Relaxed structures: RbAg2Cl3

Films of RbAg2Cl3 were cut with (010) or (100) faces. Each has the bulk's composition, and bare surfaces. Indices refer to the conventional cell of the ordered crystal (Immm). The in-plane lattice was held at the bulk's, and all atoms relaxed.

RbAg2Cl3 (Immm), relaxed in PBEsol:
{"group": "Immm", "cell": {"a": 4.227, "b": 5.465, "c": 13.399}, "sites": [["Ag", "4i", 0, 0, 0.311], ["Cl", "2c", 0, 0, 0.5], ["Cl", "4j", 0, 0.5, 0.3029], ["Rb", "2a", 0, 0, 0]]}

RbAg2Cl3 (Immm), relaxed in r2SCAN+D3(BJ):
{"group": "Immm", "cell": {"a": 4.094, "b": 5.482, "c": 13.846}, "sites": [["Ag", "4i", 0, 0, 0.3141], ["Cl", "2c", 0, 0, 0.5], ["Cl", "4j", 0, 0.5, 0.3091], ["Rb", "2a", 0, 0, 0]]}

The (010) surface of RbAg2Cl3 (Immm), 8.2 Å film, relaxed in HSE06:
18
Lattice="13.7184 0 0 0 4.3046 0 0 0 18.4648" pbc="T T F"
Cl 4.141 0 6.257
Cl 9.578 0 6.257
Ag 2.556 2.152 6.416
Ag 11.163 2.152 6.416
Cl 0 2.152 6.604
Rb 6.859 2.152 6.648
Rb 0 0 9.232
Ag 4.245 0 9.232
Cl 6.859 0 9.232
Ag 9.473 0 9.232
Cl 2.819 2.152 9.232
Cl 10.9 2.152 9.232
Rb 6.859 2.152 11.817
Cl 0 2.152 11.861
Ag 2.556 2.152 12.049
Ag 11.163 2.152 12.049
Cl 4.141 0 12.208
Cl 9.578 0 12.208

The (010) surface of RbAg2Cl3 (Immm), 8.2 Å film, relaxed in PBEsol:
18
Lattice="13.3987 0 0 0 4.2274 0 0 0 18.4648" pbc="T T F"
Cl 4.007 0 6.348
Cl 9.392 0 6.348
Ag 2.498 2.114 6.521
Ag 10.901 2.114 6.521
Cl 0 2.114 6.641
Rb 6.699 2.114 6.728
Rb 0 0 9.232
Ag 4.155 0 9.232
Cl 6.699 0 9.232
Ag 9.244 0 9.232
Cl 2.761 2.114 9.232
Cl 10.638 2.114 9.232
Rb 6.699 2.114 11.737
Cl 0 2.114 11.824
Ag 2.498 2.114 11.944
Ag 10.901 2.114 11.944
Cl 4.007 0 12.117
Cl 9.392 0 12.117

The (010) surface of RbAg2Cl3 (Immm), 8.2 Å film, relaxed in r2SCAN:
18
Lattice="13.7886 0 0 0 4.2048 0 0 0 18.4648" pbc="T T F"
Cl 4.183 0 6.334
Cl 9.605 0 6.334
Ag 2.543 2.102 6.486
Ag 11.246 2.102 6.486
Cl 0 2.102 6.571
Rb 6.894 2.102 6.671
Rb 0 0 9.232
Ag 4.289 0 9.232
Cl 6.894 0 9.232
Ag 9.5 0 9.232
Cl 2.757 2.102 9.232
Cl 11.032 2.102 9.232
Rb 6.894 2.102 11.794
Cl 0 2.102 11.894
Ag 2.543 2.102 11.979
Ag 11.246 2.102 11.979
Cl 4.183 0 12.131
Cl 9.605 0 12.131

The (010) surface of RbAg2Cl3 (Immm), 8.2 Å film, relaxed in r2SCAN+D3(BJ):
18
Lattice="13.845 0 0 0 4.0936 0 0 0 18.4648" pbc="T T F"
Cl 4.228 0 6.344
Cl 9.617 0 6.344
Ag 2.531 2.047 6.498
Ag 11.314 2.047 6.498
Cl 0 2.047 6.553
Rb 6.922 2.047 6.655
Rb 0 0 9.232
Ag 4.332 0 9.232
Cl 6.922 0 9.232
Ag 9.513 0 9.232
Cl 2.724 2.047 9.232
Cl 11.121 2.047 9.232
Rb 6.922 2.047 11.809
Cl 0 2.047 11.911
Ag 2.531 2.047 11.967
Ag 11.314 2.047 11.967
Cl 4.228 0 12.12
Cl 9.617 0 12.12

The (100) surface of RbAg2Cl3 (Immm), 8.5 Å film, relaxed in HSE06:
24
Lattice="13.7184 0 0 0 5.6465 0 0 0 19.3409" pbc="T T F"
Cl 0 2.823 6.237
Cl 2.961 0 6.314
Cl 10.757 0 6.314
Ag 2.461 2.823 6.694
Ag 11.257 2.823 6.694
Rb 6.859 2.823 6.954
Rb 0 0 7.893
Ag 4.26 0 8.505
Ag 9.459 0 8.505
Cl 4.148 2.823 8.631
Cl 9.571 2.823 8.631
Cl 6.859 0 8.702
Cl 0 2.823 10.639
Cl 2.711 0 10.71
Cl 11.007 0 10.71
Ag 2.599 2.823 10.836
Ag 11.119 2.823 10.836
Rb 6.859 2.823 11.448
Rb 0 0 12.387
Ag 4.398 0 12.647
Ag 9.32 0 12.647
Cl 3.898 2.823 13.027
Cl 9.82 2.823 13.027
Cl 6.859 0 13.104

The (100) surface of RbAg2Cl3 (Immm), 8.5 Å film, relaxed in PBEsol:
24
Lattice="13.3987 0 0 0 5.4649 0 0 0 19.3409" pbc="T T F"
Cl 0 2.732 6.087
Cl 2.914 0 6.395
Cl 10.485 0 6.395
Ag 2.299 2.732 6.882
Ag 11.1 2.732 6.882
Rb 6.699 2.732 7.056
Rb 0 0 7.909
Ag 4.225 0 8.506
Ag 9.174 0 8.506
Cl 4.021 2.732 8.668
Cl 9.378 2.732 8.668
Cl 6.699 0 9.052
Cl 0 2.732 10.289
Cl 2.679 0 10.673
Cl 10.72 0 10.673
Ag 2.475 2.732 10.835
Ag 10.924 2.732 10.835
Rb 6.699 2.732 11.432
Rb 0 0 12.285
Ag 4.401 0 12.459
Ag 8.998 0 12.459
Cl 3.786 2.732 12.946
Cl 9.613 2.732 12.946
Cl 6.699 0 13.254

The (100) surface of RbAg2Cl3 (Immm), 8.5 Å film, relaxed in r2SCAN:
24
Lattice="13.7886 0 0 0 5.5327 0 0 0 19.3409" pbc="T T F"
Cl 0 2.766 6.44
Cl 2.907 0 6.474
Cl 10.881 0 6.474
Rb 6.894 2.766 6.832
Ag 2.409 2.766 7.045
Ag 11.38 2.766 7.045
Rb 0 0 8.165
Ag 4.314 0 8.596
Ag 9.475 0 8.596
Cl 6.894 0 8.704
Cl 4.335 2.766 8.717
Cl 9.454 2.766 8.717
Cl 2.56 0 10.624
Cl 11.229 0 10.624
Cl 0 2.766 10.637
Ag 2.581 2.766 10.745
Ag 11.208 2.766 10.745
Rb 6.894 2.766 11.176
Ag 4.486 0 12.296
Ag 9.303 0 12.296
Rb 0 0 12.509
Cl 6.894 0 12.901
Cl 3.987 2.766 12.867
Cl 9.801 2.766 12.867

The (100) surface of RbAg2Cl3 (Immm), 8.5 Å film, relaxed in r2SCAN+D3(BJ):
24
Lattice="13.845 0 0 0 5.4823 0 0 0 19.3409" pbc="T T F"
Rb 6.922 2.741 6.645
Cl 2.918 0 6.742
Cl 10.927 0 6.742
Cl 0 2.741 6.654
Ag 2.372 2.741 7.379
Ag 11.473 2.741 7.379
Rb 0 0 8.302
Cl 6.922 0 8.441
Cl 4.521 2.741 8.725
Cl 9.324 2.741 8.725
Ag 4.396 0 8.889
Ag 9.449 0 8.889
Ag 2.527 2.741 10.451
Ag 11.318 2.741 10.451
Cl 2.401 0 10.616
Cl 11.444 0 10.616
Cl 0 2.741 10.9
Rb 6.922 2.741 11.039
Ag 4.55 0 11.962
Ag 9.295 0 11.962
Cl 4.005 2.741 12.599
Cl 9.84 2.741 12.599
Rb 0 0 12.696
Cl 6.922 0 12.687
